Relaxed structures from a DFT study of these cases:
- an O vacancy with added H near the interface of amorphous HfO2 on amorphous Al2O3
- an O vacancy near the interface of amorphous HfO2 on amorphous Al2O3

They can include metastable forms and reference structures, such as a clean host or a free molecule. Learned potentials proposed many of the starting structures, and made any amorphous part.

A periodic cell (Al52HHf40O157, charge +3), relaxed in r2SCAN:
250
Lattice="11 0 0 0 11 0 0 0 23.3476" pbc="T T T"
Al 3.329 7.157 0.037
O 0.767 4.493 0.151
Hf 0.086 6.532 0.238
Hf 1.212 9.457 0.351
Hf 4.71 2.273 0.453
O 9.684 3.086 0.52
O 2.454 0.125 0.613
O 3.788 5.447 0.556
O 7.123 7.237 0.662
Hf 8.192 1.836 0.814
Hf 4.521 9.998 1.027
Hf 8.104 8.915 1.074
O 1.804 7.583 1.198
O 10.11 8.23 1.158
O 4.422 7.835 1.369
O 8.604 10.966 1.487
O 7.518 4.966 1.586
O 0.962 1.885 1.683
Hf 5.419 5.798 1.805
O 6.341 9.794 1.79
O 4.46 1.116 2.042
O 5.108 3.739 1.956
O 10.233 5.656 2.049
Hf 0.064 3.721 2.107
O 0.973 9.776 2.404
O 7.135 1.777 2.695
Hf 2.338 0.675 2.763
O 3.542 9.914 2.85
O 1.729 4.348 2.874
Hf 2.953 7.982 3.091
Hf 10.737 8.211 3.144
O 8.464 8.993 3.162
Hf 8.472 5.259 3.32
Hf 7.401 10.858 3.312
O 4.013 6.309 3.389
O 9.554 3.472 3.532
O 6.643 6.469 3.493
O 1.289 7.058 3.628
Hf 5.268 2.598 3.663
O 3.418 1.842 4.1
O 9.456 6.947 4.221
O 7.082 3.998 4.344
O 1.211 0.827 4.423
Hf 2.541 5.128 4.426
O 8.929 0.493 4.504
O 4.469 4.212 4.535
Hf 7.477 7.956 4.725
O 6.374 9.761 4.73
Hf 8.368 2.468 4.996
O 10.804 9.076 4.969
O 6.41 1.612 5.228
O 3.133 8.241 5.273
Hf 10.731 0.048 5.449
Hf 5.728 5.574 5.43
O 1.802 3.55 5.488
O 7.779 6.062 5.727
O 5.731 7.587 5.812
O 1.283 6.103 5.899
Hf 2.563 1.653 6.025
Hf 4.666 9.353 6.012
O 4.126 0.278 6.054
O 10.237 2.012 6.13
O 10.054 5.153 6.228
Hf 10.355 7.224 6.182
O 8.584 8.583 6.286
O 3.854 5.652 6.547
O 1.395 0.045 6.819
O 4.228 2.8 6.782
O 8.15 3.165 6.88
Hf 0.732 4.276 7.013
Hf 2.589 7.177 7.139
Hf 5.598 1.332 7.228
O 6.258 5.024 7.36
Hf 8.32 5.075 7.428
O 0.775 8.217 7.365
O 9.879 10.643 7.417
O 7.675 0.863 7.637
Hf 7.889 9.88 7.614
O 5.846 10.148 7.628
O 1.623 2.538 7.816
O 3.65 8.794 7.858
Hf 9.443 1.779 8.025
O 9.405 6.839 8.053
Hf 4.579 4.257 8.152
O 1.684 5.559 8.323
O 10.161 3.834 8.383
Hf 0.68 10.026 8.369
O 3.878 0.918 8.621
O 5.857 2.733 8.836
O 0.01 0.872 9.363
O 4.204 5.986 9.377
O 8.404 9.36 9.415
Hf 4.311 10.107 9.436
Hf 2.211 1.766 9.622
O 3.339 3.558 9.642
O 8.095 5.145 9.668
O 2.137 10.456 9.752
Hf 9.515 7.566 9.919
O 8.905 2.24 9.966
O 5.783 8.576 9.983
O 0.071 8.751 9.965
H 7.225 4.994 10.075
Hf 2.359 5.327 10.209
O 5.902 0.139 10.349
Hf 9.804 4.035 10.328
O 2.315 7.367 10.422
O 0.968 3.819 10.481
Hf 5.483 2.232 10.818
O 10.398 6.015 10.939
Hf 4.469 7.372 10.863
Hf 7.194 9.748 11.085
O 3.665 1.527 11.233
Hf 10.188 0.942 11.311
O 3.706 9.243 11.281
O 5.442 4.095 11.4
Hf 1.591 9.061 11.447
O 8.329 7.88 11.485
O 1.241 1.525 11.64
O 8.302 0.307 11.772
O 10.168 2.962 12.024
O 3.418 5.826 12.15
O 10.957 10.195 12.098
Al 0.944 3.279 12.211
O 5.926 6.705 12.171
Al 2.742 1.243 12.745
O 6.458 1.957 12.652
Al 5.202 5.18 12.739
Al 10.68 6.221 12.696
O 0.975 7.489 12.846
Al 7.417 7.336 12.938
O 6.864 9.15 13.001
O 0.797 4.891 13.052
O 2.108 10.437 13.217
Al 8.076 1.337 13.32
O 8.95 6.013 13.32
O 2.283 2.956 13.373
Al 2.476 6.643 13.535
O 9.87 0.881 13.601
O 4.208 0.649 13.674
O 6.549 4.527 13.887
O 3.487 8.105 13.94
Al 0.312 10.721 13.873
Al 5.626 1.524 14.164
O 8.627 2.853 14.235
Al 8.262 4.559 14.199
Al 3.583 9.989 14.259
O 4.532 5.683 14.424
O 7.032 0.477 14.575
Al 1.59 4.097 14.707
O 6.799 7.279 14.725
Al 6.821 9.716 14.678
O 0.887 1.215 14.891
Al 10.235 2.164 14.905
Al 4.88 7.469 14.954
O 2.054 5.832 15.082
O 5.147 9.421 15.22
O 10.775 9.671 15.188
O 10.853 3.863 15.291
Al 5.478 4.478 15.309
O 5.271 2.691 15.498
O 8.188 9.192 15.674
O 3.09 10.781 15.793
O 8.418 5.205 15.867
O 2.427 3.18 16.009
Al 8.185 7.359 15.957
Al 2.212 1.327 16.054
O 9.982 7.087 16.116
O 9.637 1.24 16.293
Al 10.279 5.208 16.447
Al 9.306 10.43 16.386
Al 0.071 8.47 16.471
O 4.288 7.211 16.612
Al 2.36 6.271 16.826
O 5.892 4.885 16.98
O 1.639 7.929 17.138
Al 4.303 10.275 17.056
Al 5.563 2.29 17.277
O 0.764 5.522 17.344
O 7.28 2.85 17.431
Al 7.675 4.684 17.439
O 5.393 0.604 17.519
O 7.353 7.119 17.512
O 8.048 0.001 17.65
Al 8.57 1.672 17.605
O 10.366 9.688 17.622
O 2.561 1.521 17.755
Al 2.581 3.359 17.803
Al 5.584 7.534 17.79
O 3.221 5.135 17.93
O 9.609 4.408 17.955
O 5.494 9.245 17.953
O 2.941 10.054 18.233
O 4.449 3.117 18.46
Al 4.918 4.93 18.531
Al 6.763 10.315 18.632
Al 2.099 8.638 18.708
O 1.184 3.513 18.932
Al 0.211 5.026 19.022
O 9.188 2.068 19.178
O 7.652 5.139 19.165
O 5.314 6.557 19.198
Al 10.693 10.366 19.236
Al 2.688 0.494 19.284
Al 7.996 7.019 19.313
O 0.856 0.632 19.534
O 9.712 6.953 19.527
O 7.571 8.899 19.477
Al 8.854 3.85 19.647
O 0.683 8.992 19.699
O 1.124 6.258 19.969
O 3.069 7.91 19.959
O 6.706 0.442 20.116
Al 0.988 2.294 20.203
O 2.744 1.983 20.316
O 5.367 4.423 20.317
Al 3.978 3.189 20.443
O 9.462 10.769 20.406
Al 8.284 1.266 20.55
Al 0.01 7.561 20.473
O 10.322 4.24 20.558
O 3.792 10.643 20.555
Al 2.699 6.304 20.797
O 7.873 3.04 20.911
Al 5.74 6.102 21.012
O 7.266 7.022 21.043
O 2.989 4.524 21.148
Al 7.25 8.775 21.197
Al 3.989 8.889 21.16
Al 5.297 0.3 21.287
O 5.077 2.24 21.475
O 5.664 9.39 21.581
Al 6.404 3.489 21.673
O 4.334 6.969 21.745
O 0.484 2.391 21.923
Al 9.584 10.624 22.148
O 0.116 8.088 22.192
O 8.514 1.005 22.335
Al 10.406 3.858 22.348
O 6.405 5.103 22.447
O 8.419 9.304 22.441
O 1.958 6.335 22.453
O 9.475 5.546 22.731
O 3.126 8.968 22.803
Al 2.529 4.549 22.926
O 0.126 10.947 22.909
O 5.177 0.38 23.072
Al 1.356 1.515 23.291
O 6.644 2.717 23.332
O 2.833 2.777 23.264
Al 7.809 5.739 23.322

A periodic cell (Al52HHf40O157, charge +1), relaxed in r2SCAN:
250
Lattice="11 0 0 0 11 0 0 0 23.3476" pbc="T T T"
Al 7.8 5.754 -0.001
Al 3.326 7.176 0.052
O 0.769 4.532 0.157
Hf 0.066 6.576 0.235
Hf 1.192 9.525 0.365
O 2.427 0.188 0.538
Hf 4.708 2.304 0.46
O 9.684 3.112 0.531
O 3.771 5.467 0.554
O 7.119 7.269 0.637
Hf 8.184 1.865 0.812
Hf 4.534 10.005 0.995
O 10.068 8.248 1.135
Hf 8.088 8.956 1.087
O 1.703 7.622 1.259
O 4.431 7.827 1.362
O 8.592 10.992 1.438
O 7.519 4.996 1.604
O 0.992 1.958 1.676
Hf 5.418 5.823 1.833
O 6.326 9.816 1.82
O 4.438 1.13 2.016
O 5.095 3.758 1.961
O 10.259 5.703 2.04
Hf 0.1 3.788 2.148
O 0.867 9.898 2.361
O 7.094 1.779 2.624
Hf 2.347 0.719 2.739
O 3.432 9.926 2.667
O 1.693 4.404 3.042
Hf 2.983 7.983 3.134
Hf 10.769 8.242 3.1
O 8.495 9.05 3.151
Hf 8.483 5.295 3.364
O 4.016 6.284 3.394
Hf 7.392 10.894 3.362
O 9.57 3.504 3.522
O 6.643 6.511 3.468
Hf 5.303 2.615 3.674
O 1.287 7.11 3.822
O 3.47 1.824 4.106
O 9.517 6.992 4.177
O 7.091 3.976 4.304
O 8.998 0.527 4.438
O 1.273 0.837 4.426
O 4.508 4.221 4.582
Hf 2.614 5.137 4.599
Hf 7.573 7.986 4.731
O 6.414 9.759 4.751
O 10.867 9.095 4.949
Hf 8.421 2.478 4.997
O 3.316 8.481 5.016
O 6.486 1.554 5.135
Hf 10.782 0.055 5.434
Hf 5.808 5.601 5.409
O 1.908 3.524 5.593
O 7.879 6.018 5.567
O 5.873 7.581 5.886
Hf 2.642 1.572 6.045
O 4.213 0.22 6.063
O 10.319 2.005 6.106
O 10.245 5.115 6.117
Hf 10.729 7.184 6.064
Hf 4.72 9.268 6.097
O 1.505 6.056 6.2
O 8.628 8.636 6.249
O 3.991 5.718 6.615
O 4.319 2.727 6.736
O 8.257 3.2 6.836
O 1.44 10.967 6.798
Hf 5.671 1.264 7.231
Hf 0.809 4.173 7.15
O 6.414 4.934 7.231
Hf 8.516 5.149 7.328
O 1.059 8.197 7.385
O 9.942 10.634 7.403
O 7.768 0.868 7.468
Hf 7.959 9.879 7.586
O 5.932 10.167 7.718
O 1.646 2.394 7.825
O 9.725 6.945 7.814
Hf 2.675 6.956 7.796
Hf 9.505 1.8 7.997
Hf 4.738 4.22 8.033
O 3.819 8.684 7.957
Hf 0.677 9.956 8.344
O 10.129 3.838 8.451
O 2.039 5.102 8.485
O 3.919 0.848 8.595
O 6.009 2.666 8.817
O 8.246 5.599 9.348
O 0.03 0.859 9.363
O 4.535 5.8 9.417
O 8.437 9.292 9.385
O 3.681 3.263 9.532
Hf 4.326 10.124 9.504
Hf 2.187 1.703 9.66
O 2.107 10.408 9.733
Hf 9.401 7.334 9.81
O 8.835 2.104 9.898
O 0.082 8.58 9.908
O 2.506 7.119 9.978
O 5.821 8.628 10.036
O 5.881 0.167 10.441
Hf 9.186 4.062 10.367
Hf 2.86 4.932 10.452
O 1.429 3.575 10.552
Hf 5.354 2.273 10.757
Hf 4.538 7.35 10.78
O 10.298 5.85 10.924
Hf 7.259 9.748 11.062
O 3.602 1.331 11.22
Hf 10.151 0.984 11.252
H 7.526 3.967 11.285
O 3.584 9.092 11.26
Hf 1.457 9.009 11.365
O 8.336 7.867 11.462
O 1.146 1.428 11.733
O 4.613 3.99 11.688
O 8.272 0.335 11.782
O 10.148 3.02 11.874
O 5.93 6.627 12.148
O 10.906 10.153 12.052
Al 0.895 3.241 12.185
O 3.379 6.091 12.206
O 6.356 2.031 12.617
Al 10.638 6.143 12.619
O 0.926 7.454 12.734
Al 2.678 1.2 12.751
Al 5.096 5.217 12.828
Al 7.406 7.322 12.896
O 0.766 4.852 13.048
O 6.849 9.134 12.975
O 2.049 10.421 13.243
Al 8.011 1.399 13.257
O 8.921 6.033 13.331
O 2.214 2.911 13.395
O 9.848 0.925 13.557
Al 2.402 6.754 13.567
O 4.149 0.655 13.701
Al 0.266 10.738 13.827
O 6.467 4.529 13.896
Al 5.559 1.567 14.126
Al 8.193 4.578 14.149
O 3.4 8.16 14.068
O 8.594 2.884 14.184
Al 3.516 10.011 14.289
O 6.98 0.517 14.516
O 4.477 5.721 14.494
Al 6.784 9.753 14.628
Al 1.54 4.107 14.671
O 6.752 7.284 14.713
O 0.824 1.208 14.928
Al 10.193 2.178 14.878
Al 4.841 7.512 14.993
O 1.975 5.869 15.072
O 5.13 9.457 15.234
O 10.716 9.684 15.157
O 10.812 3.871 15.295
Al 5.427 4.49 15.333
O 5.22 2.705 15.508
O 8.134 9.223 15.652
O 8.367 5.205 15.846
O 3.052 10.809 15.822
Al 8.132 7.386 15.932
O 2.379 3.217 16.006
Al 2.167 1.356 16.051
O 9.926 7.112 16.117
O 9.559 1.266 16.258
Al 10.229 5.22 16.427
Al 9.26 10.457 16.353
Al 0.018 8.498 16.454
O 4.253 7.258 16.649
Al 2.294 6.293 16.818
O 5.854 4.908 16.993
O 1.589 7.96 17.129
Al 4.278 10.3 17.062
Al 5.516 2.312 17.281
O 0.704 5.557 17.344
O 7.234 2.869 17.435
Al 7.639 4.701 17.428
O 5.353 0.631 17.54
O 7.318 7.152 17.503
O 8.008 0.021 17.637
Al 8.526 1.692 17.592
O 10.328 9.732 17.599
O 2.519 1.555 17.755
Al 2.534 3.391 17.797
Al 5.557 7.568 17.805
O 9.562 4.42 17.941
O 3.175 5.167 17.916
O 5.461 9.275 17.979
O 2.912 10.082 18.242
O 4.403 3.152 18.459
Al 4.871 4.963 18.532
Al 6.74 10.336 18.636
Al 2.065 8.665 18.699
O 1.14 3.553 18.927
Al 0.159 5.071 19.026
O 9.168 2.081 19.157
O 7.623 5.168 19.152
O 5.275 6.584 19.202
Al 10.656 10.399 19.222
Al 2.654 0.526 19.285
Al 7.978 7.04 19.299
O 0.821 0.663 19.533
O 9.7 6.945 19.502
O 7.564 8.925 19.468
Al 8.82 3.867 19.631
O 0.637 9.015 19.671
O 1.098 6.283 19.977
O 3.028 7.947 19.963
O 6.68 0.459 20.109
Al 0.95 2.332 20.198
O 2.707 2.018 20.309
O 5.329 4.455 20.315
Al 3.942 3.222 20.447
O 9.43 10.788 20.397
Al 8.257 1.288 20.535
Al 10.978 7.589 20.467
O 10.281 4.254 20.556
O 3.756 10.676 20.565
Al 2.673 6.343 20.808
O 7.816 3.052 20.858
Al 5.724 6.127 21.012
O 7.244 7.052 21.014
O 2.953 4.563 21.142
Al 7.227 8.799 21.193
Al 3.957 8.916 21.166
Al 5.271 0.334 21.28
O 5.051 2.265 21.454
O 5.635 9.411 21.564
Al 6.379 3.514 21.664
O 4.314 6.994 21.736
O 0.471 2.435 21.92
Al 9.546 10.655 22.148
O 0.08 8.116 22.17
O 8.5 1.054 22.309
Al 10.389 3.892 22.37
O 6.411 5.131 22.427
O 8.381 9.339 22.431
O 1.949 6.389 22.467
O 9.458 5.562 22.728
O 3.111 8.974 22.82
Al 2.519 4.585 22.929
O 0.092 10.976 22.887
O 5.192 0.413 23.058
O 2.839 2.821 23.244
Al 1.354 1.572 23.282
O 6.633 2.751 23.308

A periodic cell (Al52HHf40O157, charge +2, net moment 1 μB), relaxed in r2SCAN:
250
Lattice="11 0 0 0 11 0 0 0 23.3476" pbc="T T T"
Al 3.316 7.169 0.035
O 0.764 4.518 0.152
Hf 0.07 6.559 0.238
Hf 1.202 9.496 0.347
Hf 4.706 2.309 0.452
O 9.682 3.096 0.522
O 3.773 5.461 0.543
O 2.436 0.167 0.558
O 7.117 7.253 0.656
Hf 8.185 1.851 0.818
Hf 4.526 10.001 0.98
O 10.077 8.244 1.146
Hf 8.083 8.939 1.08
O 1.75 7.603 1.197
O 4.426 7.839 1.342
O 8.596 10.984 1.479
O 7.509 4.984 1.605
O 0.982 1.933 1.676
Hf 5.398 5.831 1.828
O 6.327 9.818 1.799
O 4.439 1.157 2.023
O 5.094 3.766 1.959
O 10.226 5.678 2.039
Hf 0.074 3.765 2.129
O 0.924 9.834 2.377
Hf 2.35 0.713 2.741
O 7.108 1.782 2.671
O 3.485 9.946 2.704
O 1.693 4.4 2.967
Hf 2.939 8.016 3.097
Hf 10.721 8.258 3.124
O 8.46 9.023 3.163
Hf 8.463 5.281 3.347
Hf 7.387 10.876 3.343
O 3.97 6.31 3.356
O 9.551 3.491 3.53
O 6.618 6.479 3.501
Hf 5.282 2.626 3.664
O 1.249 7.114 3.714
O 3.459 1.829 4.114
O 9.46 6.976 4.2
O 7.078 3.991 4.342
O 1.241 0.843 4.419
O 8.946 0.526 4.494
Hf 2.583 5.165 4.51
O 4.491 4.242 4.563
Hf 7.498 7.964 4.738
O 6.369 9.758 4.742
Hf 8.378 2.491 5.01
O 3.227 8.448 5.04
O 10.816 9.112 4.965
O 6.431 1.596 5.206
Hf 10.754 0.075 5.444
O 1.868 3.532 5.503
Hf 5.762 5.577 5.492
O 7.798 6.045 5.688
O 5.769 7.578 5.871
Hf 2.596 1.619 6.033
Hf 4.658 9.302 6.042
O 4.162 0.264 6.087
O 10.281 2.044 6.135
O 10.114 5.132 6.136
O 1.41 6.09 6.058
Hf 10.555 7.217 6.105
O 8.593 8.63 6.245
O 3.878 5.664 6.616
O 1.397 0.026 6.814
O 4.27 2.793 6.802
O 8.169 3.187 6.878
Hf 0.716 4.198 6.99
Hf 5.621 1.298 7.225
O 6.322 5.012 7.397
Hf 8.419 5.12 7.426
O 0.933 8.213 7.362
O 9.887 10.649 7.412
O 7.692 0.865 7.594
Hf 2.618 6.99 7.623
Hf 7.902 9.868 7.594
O 5.863 10.165 7.695
O 1.637 2.485 7.807
O 9.569 6.932 7.871
O 3.715 8.724 7.898
Hf 9.448 1.779 8.02
Hf 4.653 4.208 8.186
O 10.161 3.801 8.364
O 1.547 5.407 8.447
Hf 0.651 9.978 8.354
O 3.875 0.9 8.638
O 5.876 2.683 8.889
O 4.106 5.976 9.263
O 0.01 0.871 9.366
O 8.385 9.268 9.379
Hf 4.309 10.098 9.445
O 8.39 5.433 9.537
Hf 2.174 1.736 9.623
O 3.317 3.543 9.638
O 2.111 10.419 9.733
O 8.893 2.224 9.948
Hf 9.434 7.381 9.852
O 0.011 8.684 9.919
O 5.783 8.555 9.996
O 2.296 7.329 10.146
Hf 9.717 4.069 10.303
Hf 2.305 5.22 10.296
O 5.877 0.096 10.422
O 0.937 3.722 10.493
Hf 5.457 2.185 10.847
Hf 4.457 7.333 10.787
O 10.53 5.998 10.937
Hf 7.227 9.704 11.064
O 3.629 1.469 11.22
Hf 10.17 0.948 11.29
H 7.637 4.256 11.282
O 3.638 9.133 11.257
Hf 1.51 9.005 11.359
O 5.234 4.023 11.492
O 8.331 7.834 11.47
O 1.205 1.482 11.67
O 8.297 0.288 11.764
O 10.114 2.943 12.042
O 3.371 5.913 12.124
O 5.902 6.688 12.146
O 10.945 10.17 12.074
Al 0.882 3.228 12.226
Al 2.719 1.216 12.741
O 6.471 1.964 12.656
Al 10.697 6.204 12.684
Al 5.183 5.191 12.757
O 1.003 7.476 12.802
Al 7.406 7.313 12.911
O 0.798 4.863 13.047
O 6.878 9.127 12.989
O 2.102 10.43 13.215
Al 8.082 1.33 13.31
O 8.974 6.004 13.319
O 2.265 2.937 13.361
O 9.861 0.857 13.607
Al 2.487 6.684 13.551
O 4.211 0.648 13.663
Al 0.313 10.706 13.847
O 6.551 4.547 13.884
O 3.481 8.123 13.986
Al 5.628 1.521 14.159
Al 8.271 4.547 14.18
O 8.612 2.837 14.259
Al 3.573 9.993 14.254
O 4.512 5.684 14.418
O 7.033 0.47 14.565
Al 1.584 4.099 14.684
O 6.791 7.269 14.714
Al 6.826 9.71 14.657
O 0.88 1.211 14.886
Al 10.23 2.153 14.899
Al 4.886 7.485 14.96
O 2.036 5.844 15.072
O 5.157 9.43 15.22
O 10.777 9.666 15.178
O 10.848 3.86 15.284
Al 5.478 4.482 15.302
O 5.273 2.695 15.49
O 8.188 9.188 15.662
O 3.096 10.798 15.787
O 8.413 5.208 15.855
Al 8.181 7.354 15.942
Al 2.206 1.337 16.042
O 2.423 3.193 15.995
O 9.978 7.088 16.111
O 9.643 1.239 16.298
Al 10.274 5.207 16.436
Al 9.301 10.432 16.373
Al 0.062 8.473 16.466
O 4.292 7.215 16.611
Al 2.346 6.276 16.819
O 5.889 4.888 16.971
Al 4.301 10.288 17.05
O 1.633 7.937 17.131
Al 5.559 2.302 17.271
O 0.755 5.529 17.336
O 7.277 2.854 17.426
Al 7.674 4.687 17.428
O 5.387 0.617 17.518
O 7.347 7.133 17.501
O 8.039 0.007 17.636
Al 8.569 1.676 17.6
O 10.358 9.694 17.615
O 2.551 1.534 17.744
Al 2.572 3.37 17.793
Al 5.582 7.55 17.787
O 9.602 4.411 17.945
O 3.214 5.145 17.918
O 5.483 9.258 17.954
O 2.931 10.069 18.222
O 4.442 3.13 18.449
Al 4.912 4.944 18.523
Al 6.755 10.329 18.626
Al 2.091 8.652 18.699
O 1.175 3.527 18.922
Al 0.202 5.041 19.018
O 9.187 2.075 19.171
O 7.648 5.151 19.151
O 5.307 6.569 19.188
Al 10.683 10.379 19.232
Al 2.679 0.509 19.275
Al 7.989 7.032 19.303
O 0.847 0.646 19.527
O 9.707 6.963 19.509
O 7.564 8.916 19.468
Al 8.848 3.86 19.639
O 0.676 9.005 19.688
O 3.064 7.928 19.946
O 1.119 6.277 19.955
O 6.698 0.454 20.106
Al 0.979 2.311 20.198
O 2.736 2 20.303
O 5.355 4.441 20.307
Al 3.968 3.209 20.439
O 9.452 10.778 20.401
Al 8.275 1.278 20.545
Al -0.001 7.575 20.466
O 3.787 10.659 20.544
O 10.313 4.255 20.552
Al 2.692 6.325 20.79
O 7.858 3.05 20.888
Al 5.735 6.116 21.008
O 7.254 7.041 21.02
O 2.975 4.545 21.132
Al 7.237 8.79 21.192
Al 3.979 8.902 21.153
Al 5.289 0.325 21.278
O 5.074 2.259 21.455
O 5.651 9.406 21.582
Al 6.401 3.505 21.666
O 4.325 6.983 21.73
O 0.477 2.416 21.915
Al 9.56 10.637 22.148
O 0.09 8.105 22.177
O 8.499 1.025 22.325
Al 10.395 3.88 22.357
O 6.412 5.12 22.43
O 1.947 6.361 22.44
O 8.393 9.323 22.437
O 9.459 5.552 22.727
O 3.112 8.976 22.792
Al 2.518 4.574 22.916
O 0.1 10.966 22.9
O 5.184 0.416 23.058
O 2.833 2.808 23.241
Al 1.354 1.552 23.283
O 6.642 2.743 23.322
Al 7.801 5.743 23.345
